Trigonal Ta3Mn8Cd from first principles

Ta3Mn8Cd was derived from Ta3Mn8Zn (P3m1; itself a constructed crystal) by replacing Zn by Cd.

How was it computed?
Structure relaxed by PBEsol in our DFT code. Also run on that structure: the hybrid HSE06 (our DFT code). Relaxed separately: the machine-learned potential MACE-MPA-0.

Computing times, on virtual CPUs of a shared AMD EPYC server
Method | k-points | One run
PBEsol (our DFT code) | 8×8×4 | 2.2 min on 1 CPU
r2SCAN (VASP) | 8×8×4 | not given
HSE06 (our DFT code) | 8×8×4 | 2.4 min on 16 CPUs
MACE-MPA-0 | n/a | under 1 s on 1 CPU
PBEsol+DMFT (w2dynamics) | 8×8×4 | not given
One run is the wall time to compute the 12-atom cell from scratch, at fixed geometry with those k-points, plus any analysis of its bands, orbitals and charges, which differs between methods. DMFT's k-points and times are for primitive cells, which can have fewer atoms, and one run covers its bands and all the iterations of its loop.

The formation energy's elemental references include antiferromagnetic fcc Mn. HSE06 tends to make a metal's bands too wide and its moments too large, so a GGA is often nearer to measurement. Bulk Ta3Mn8Cd was computed with parallel spins. At its relaxed geometry under PBEsol, the lower of two antiparallel starts ends within 15 meV per magnetic atom, so the true order is left open.

Where are the atoms?
The crystal is trigonal (P3m1). Its primitive cell in fractional coordinates:
a, b, c = 4.737, 4.737, 7.834 Å; α, β, γ = 90°, 90°, 120°
Mn 0.6667 0.3333 0.4336
Mn 0.6667 0.3333 0.9433
Mn 0.4937 0.5063 0.1939
Mn 0.4937 0.9873 0.1939
Mn 0.0127 0.5063 0.1939
Mn 0.8381 0.1619 0.6886
Mn 0.8381 0.6762 0.6886
Mn 0.3238 0.1619 0.6886
Cd 0.3333 0.6667 0.8786
Ta 0 0 0.0028
Ta 0 0 0.3768
Ta 0.3333 0.6667 0.5135

What is known of its stability?
At 0 K, MACE-MPA-0 finds no imaginary vibration in a supercell of 48 atoms.

What does the calculation predict?
Method | Formation energy (eV/atom) | Spin moment per atom (μB) | Volume per atom (Å³) | Bulk modulus (GPa)
PBEsol | −0.156 | 0.06 | 12.69 | n/a
HSE06 | n/a | 1.36 | n/a | n/a
MACE-MPA-0 | −0.126 | n/a | 13.25 | 196

It has no band gap in PBEsol, and the states at the Fermi level are mainly Mn d. It has none in HSE06 either. The hybrid HSEsol in our DFT code has no result, as its electronic state failed the program's own checks. Dynamical mean-field theory (PBEsol+DMFT in w2dynamics; U = 6 eV and J = 0.76 eV on Mn d) describes the paramagnet at 600 K. Such results depend on U and J. The paramagnet is a Fermi liquid. It has a mass enhancement of 1.6 and unscreened d moments of up to 0.7 μB.